Relaxed crystal structures

MgCdSeS (P3m1), relaxed in r2SCAN:
{"group": "P3m1", "cell": {"a": 4.175, "c": 6.817}, "sites": [["Mg", "1a", 0, 0, 0], ["Cd", "1b", "1/3", "2/3", 0.4713], ["Se", "1a", 0, 0, 0.6207], ["S", "1b", "1/3", "2/3", 0.0977]]}

CuInSeS (I212121), relaxed in r2SCAN:
{"group": "I2_12_12_1", "cell": {"a": 5.654, "b": 5.663, "c": 11.411}, "sites": [["Cu", "4c", 0, 0.25, 0.1399], ["In", "4c", 0, 0.25, 0.6274], ["Se", "4b", 0.25, 0.464, 0], ["S", "4a", 0.2276, 0, 0.25]]}

CuInSeS (I212121), relaxed in r2SCANh:
{"group": "I2_12_12_1", "cell": {"a": 5.65, "b": 5.656, "c": 11.405}, "sites": [["Cu", "4c", 0, 0.25, 0.1398], ["In", "4c", 0, 0.25, 0.6273], ["Se", "4b", 0.25, 0.4668, 0], ["S", "4a", 0.2314, 0, 0.25]]}

HgCdSeS (R3m), relaxed in r2SCAN:
{"group": "R3m", "cell": {"a": 4.263, "c": 20.899}, "sites": [["Hg", "3a", 0, 0, 0], ["Cd", "3a", 0, 0, 0.4919], ["Se", "3a", 0, 0, 0.6193], ["S", "3a", 0, 0, 0.1226]]}

MgCdSeS (Pna21), relaxed in r2SCAN:
{"group": "Pna2_1", "cell": {"a": 7.266, "b": 8.349, "c": 6.778}, "sites": [["Mg", "4a", 0.0747, 0.1175, 0.005], ["Cd", "4a", 0.4078, 0.1301, 0.4884], ["Se", "4a", 0.4083, 0.1301, 0.8808], ["S", "4a", 0.0751, 0.1196, 0.3667]]}
